Relaxed structures from a DFT study of interstitial O in amorphous Ga2O3

They can include metastable forms and reference structures, such as a clean host or a free molecule. Learned potentials proposed many of the starting structures, and made any amorphous part.

A periodic cell (72 Ga and 109 O atoms, charge -2), relaxed in HSE06:
181
Lattice="12.8758 0 0 0 12.8758 0 0 0 12.8758" pbc="T T T"
O 1.813 0.858 0.024
O 12.835 3.08 0.031
O 12.676 6.227 0.023
Ga 1.05 7.672 0.13
Ga 11.073 9.515 0.195
O 2.672 3.701 0.327
O 2.506 8.971 0.307
O 1.179 11.142 0.345
O 7.823 6.27 0.368
Ga 11.245 2.219 0.685
O 2.504 6.516 0.739
Ga 3.807 7.809 0.767
Ga 1.444 2.415 0.853
O 8.271 12.099 0.937
O 12.066 0.507 1.026
O 12.669 8.864 0.963
O 4.768 1.284 1.108
Ga 6.972 10.776 1.118
Ga 4.949 3.151 1.156
O 10.687 4.358 1.183
Ga 6.647 7.462 1.257
O 6.686 3.81 1.403
O 7.589 9.059 1.449
O 9.49 2.044 1.487
Ga 12.159 5.4 1.519
Ga 2.614 4.996 1.848
O 10.392 9.429 1.932
Ga 1.216 10.421 2.041
O 4.846 8.522 2.136
O 5.543 11.389 2.064
Ga 8.813 0.483 2.191
O 0.781 4.794 2.429
Ga 5.487 0.309 2.533
O 11.698 2.377 2.634
O 3.883 3.653 2.576
O 11.403 6.728 2.586
O 1.501 2.279 2.725
Ga 11.902 8.488 2.696
O 2.767 10.987 2.711
O 6.287 6.383 2.751
Ga 11.979 0.219 2.878
O 7.157 1.022 2.903
Ga 7.075 4.707 2.911
Ga 8.846 9.304 2.891
Ga 9.995 3.208 3.033
Ga 4.305 10.186 3.032
O 0.903 8.788 3.112
O 8.879 4.757 3.16
O 3.33 6.179 3.248
O 12.825 11.368 3.151
O 10.177 12.773 3.306
Ga 0.096 3.371 3.544
O 8.892 7.579 3.642
O 8.02 10.724 3.644
Ga 3.111 2.339 3.745
Ga 10.127 6.022 3.742
O 4.281 0.835 3.814
Ga 4.882 7.249 3.763
O 11.224 4.402 4.103
O 6.452 3.635 4.295
O 9.22 2.141 4.445
O 3.731 8.696 4.413
O 11.363 9.152 4.412
Ga 1.955 8.363 4.537
O 12.237 0.884 4.641
Ga 7.368 1.989 4.615
O 6.181 8.336 4.67
O 4.734 11.05 4.666
Ga 12.641 10.457 4.803
Ga 3.15 5.498 4.972
Ga 10.364 0.692 5.104
O 2.215 1.311 5.144
Ga 7.697 7.449 5.065
O 3.106 3.702 5.181
Ga 7.694 11.558 5.234
Ga 3.579 12.554 5.184
O 0.434 3.81 5.326
O 6.844 0.387 5.423
O 4.914 6.006 5.438
O 10.791 6.489 5.442
O 1.852 6.771 5.468
O 1.073 9.454 5.748
Ga 5.216 9.604 5.706
O 7.736 5.727 5.797
Ga 10.544 8.271 5.828
Ga 0.599 0.203 5.934
Ga 11.886 4.939 5.905
O 2.017 11.811 5.909
Ga 6.218 4.554 5.974
O 9.283 12.187 5.977
O 12.062 11.662 6.059
Ga 1.715 2.778 6.205
O 8.74 8.475 6.189
O 6.807 10.42 6.436
O 6.837 2.791 6.619
O 4.519 12.797 6.742
O 10.447 1.398 6.913
Ga 6.037 0.987 7.069
O 0.617 1.538 7.22
O 4.511 8.718 7.173
O 11.235 9.191 7.235
Ga 1.883 10.375 7.243
O 12.839 6.006 7.281
Ga 1.45 7.059 7.31
O 11.087 4.207 7.471
Ga 8.302 6.15 7.591
Ga 4.942 6.935 7.624
Ga 7.495 9.158 7.628
Ga 9.291 0.13 7.662
O 5.29 4.958 7.728
O 6.859 7.374 7.676
O 3.057 6.233 7.751
Ga 11.657 10.943 7.789
O 2.318 3.301 7.876
O 7.653 0.784 8.104
Ga 11.106 2.515 8.217
O 9.919 6.701 8.186
O 0.56 11.343 8.155
Ga 7.871 2.758 8.316
O 1.417 8.65 8.261
O 3.384 10.818 8.318
Ga 3.469 4.57 8.366
O 7.806 4.647 8.435
O 4.93 1.508 8.525
Ga 3.928 12.707 8.536
Ga 11.542 5.702 8.621
O 10.464 12.063 8.701
Ga 10.511 8.51 8.831
O 8.856 9.257 8.878
Ga 1.387 2.09 9.005
Ga 4.504 9.424 9.036
O 6.379 9.878 9.146
O 9.482 2.411 9.222
O 2.282 0.445 9.309
O 12.44 2.353 9.46
Ga 6.111 4.557 9.471
O 11.832 7.432 9.512
O 4.797 7.533 9.487
O 11.638 10.003 9.641
O 6.709 2.874 9.789
Ga 0.402 9.009 9.836
Ga 1.051 12.038 9.762
O 4.194 4.439 9.998
O 5.178 12.378 9.953
Ga 5.749 1.33 10.252
O 12.222 5.043 10.281
Ga 7.802 9.781 10.348
O 1.714 3.135 10.601
O 1.48 10.445 10.559
Ga 10.766 11.734 10.623
O 12.579 12.68 10.803
O 6.625 5.642 10.855
Ga 5.857 7.305 10.943
O 4.142 9.683 10.902
Ga 9.017 2.019 11.032
Ga 12.7 3.389 11.026
O 9.007 10.946 10.975
O 0.604 7.868 11.248
O 7.527 8.167 11.19
O 7.338 0.924 11.276
O 4.229 1.758 11.336
Ga 11.841 6.691 11.277
Ga 5.138 11.163 11.266
Ga 3.436 3.493 11.423
O 10.019 5.872 11.419
O 9.852 0.391 11.466
O 10.725 2.843 11.752
Ga 8.267 12.35 11.932
O 8.287 3.578 11.975
Ga 8.881 7.193 11.999
O 10.409 8.223 11.999
Ga 2.543 10.407 12.046
O 6.712 10.893 12.125
Ga 9.871 4.362 12.402
O 11.335 11.12 12.36
O 3.821 11.738 12.433
O 5.044 4.081 12.456
Ga 6.843 4.614 12.488
Ga 3.579 0.644 12.65
Ga 12.817 12.315 12.617
O 5.338 7.396 12.737

A periodic cell (72 Ga and 108 O atoms), relaxed in r2SCAN:
180
Lattice="12.8758 0 0 0 12.8758 0 0 0 12.8758" pbc="T T T"
O 12.709 6.207 0.017
O 1.75 0.86 0.067
O 12.863 3.13 0.073
Ga 1.08 7.662 0.124
Ga 11.092 9.495 0.17
O 7.855 6.236 0.35
O 2.539 8.965 0.277
O 1.22 11.141 0.325
O 2.771 3.664 0.357
Ga 11.283 2.229 0.711
O 2.539 6.513 0.762
Ga 3.839 7.825 0.787
Ga 1.463 2.447 0.899
O 12.689 8.846 0.934
O 12.049 0.503 1.03
O 8.294 12.064 0.965
O 4.7 1.285 1.148
Ga 4.872 3.173 1.126
Ga 6.948 10.778 1.141
O 10.69 4.351 1.197
Ga 6.678 7.437 1.232
O 6.628 3.849 1.396
O 7.595 9.05 1.387
O 9.509 2.046 1.469
Ga 12.18 5.392 1.516
Ga 2.631 5.055 1.929
O 10.407 9.392 1.905
Ga 1.244 10.453 2.035
O 5.553 11.419 2.139
Ga 8.846 0.478 2.177
O 4.852 8.578 2.151
O 0.802 4.805 2.453
Ga 5.493 0.353 2.57
O 3.916 3.742 2.616
O 11.417 6.716 2.587
O 11.726 2.368 2.651
Ga 11.932 8.476 2.669
O 2.776 11.087 2.71
O 7.175 1.09 2.822
O 1.546 2.3 2.766
O 6.288 6.407 2.756
Ga 8.856 9.242 2.84
Ga 12 0.245 2.889
Ga 7.06 4.721 2.91
Ga 10.005 3.212 3.028
O 0.94 8.814 3.075
Ga 4.291 10.27 3.103
O 12.832 11.391 3.135
O 8.866 4.744 3.165
O 3.335 6.263 3.312
O 10.192 12.768 3.322
Ga 0.113 3.377 3.573
O 8.873 7.539 3.633
O 8.031 10.67 3.581
Ga 10.127 6.015 3.735
Ga 4.902 7.325 3.748
Ga 3.161 2.42 3.784
O 4.395 0.958 3.927
O 11.23 4.394 4.104
O 6.433 3.635 4.299
O 9.236 2.142 4.443
O 3.758 8.797 4.434
O 11.371 9.139 4.392
Ga 7.388 1.992 4.522
Ga 1.972 8.42 4.519
O 12.263 0.897 4.669
O 6.201 8.368 4.696
Ga 12.6 10.481 4.77
O 4.686 11.175 4.811
Ga 3.148 5.574 5.043
Ga 10.377 0.688 5.106
Ga 7.699 7.418 5.087
O 2.259 1.347 5.168
O 3.123 3.766 5.229
Ga 7.792 11.443 5.192
O 6.909 0.281 5.262
Ga 3.611 12.723 5.306
O 0.442 3.82 5.356
O 4.931 6.073 5.503
O 10.763 6.477 5.455
O 1.815 6.843 5.456
O 1.097 9.554 5.697
Ga 5.206 9.637 5.731
O 7.729 5.683 5.845
Ga 10.546 8.269 5.814
Ga 11.863 4.931 5.911
Ga 0.591 0.201 5.987
Ga 6.192 4.522 5.972
O 9.326 12.126 5.977
O 12.071 11.664 6.071
O 2.119 11.932 6.112
Ga 1.726 2.8 6.23
O 8.739 8.51 6.161
O 6.811 10.454 6.461
O 6.849 2.669 6.593
Ga 6.282 0.826 6.886
O 10.406 1.382 6.917
O 4.517 0.4 7.014
O 0.585 1.567 7.24
O 4.534 8.684 7.171
O 11.255 9.156 7.238
Ga 1.867 10.362 7.241
O 12.831 5.972 7.287
Ga 1.408 7.07 7.292
O 11.043 4.191 7.475
Ga 4.97 6.883 7.523
Ga 7.52 9.141 7.609
Ga 9.324 0.055 7.666
O 5.265 4.89 7.71
Ga 8.277 6.062 7.66
O 3.032 6.219 7.666
O 6.881 7.347 7.702
Ga 11.667 10.906 7.797
O 2.42 3.187 7.907
O 7.643 0.652 8.117
Ga 11.086 2.497 8.211
O 9.883 6.657 8.244
O 1.419 8.663 8.234
O 0.562 11.347 8.166
Ga 7.83 2.667 8.31
O 3.447 10.749 8.258
Ga 3.413 4.599 8.361
O 7.749 4.536 8.507
Ga 11.532 5.673 8.634
Ga 3.816 12.525 8.566
O 10.498 12.046 8.725
Ga 10.512 8.476 8.838
O 8.876 9.273 8.859
Ga 1.344 2.069 9.012
Ga 4.546 9.314 9.023
O 9.428 2.343 9.229
O 6.382 9.905 9.159
O 2.293 0.422 9.318
O 6.258 2.628 9.405
O 12.4 2.339 9.477
Ga 6.024 4.48 9.473
O 11.861 7.416 9.492
O 4.801 7.452 9.464
O 11.648 9.987 9.654
Ga 0.411 8.987 9.834
Ga 1.018 12.027 9.787
O 5.207 12.559 9.828
O 4.123 4.459 10.003
O 12.248 5.029 10.279
Ga 7.825 9.747 10.339
O 1.51 10.427 10.527
Ga 5.788 1.33 10.6
O 1.687 3.09 10.615
Ga 10.792 11.683 10.637
O 6.615 5.56 10.834
O 4.178 9.716 10.841
O 12.582 12.708 10.821
Ga 5.864 7.238 10.928
Ga 12.686 3.381 11.048
O 9.023 10.903 11.005
Ga 9.135 1.997 11.07
Ga 5.172 11.212 11.139
O 0.646 7.84 11.232
O 7.526 8.126 11.165
O 4.125 1.679 11.324
Ga 11.871 6.679 11.27
O 7.386 0.97 11.392
Ga 3.399 3.467 11.413
O 10.041 5.849 11.402
O 9.874 0.35 11.485
O 10.765 2.846 11.764
O 8.299 3.558 11.906
O 10.431 8.218 11.944
Ga 8.907 7.18 11.977
Ga 2.571 10.395 12.018
Ga 8.299 12.31 11.974
O 6.689 10.988 12.118
O 5.132 3.873 12.319
O 3.845 11.754 12.33
Ga 9.867 4.365 12.418
O 11.372 11.112 12.366
Ga 6.863 4.584 12.492
Ga 12.848 12.333 12.636
Ga 3.509 0.606 12.724
O 5.349 7.347 12.735
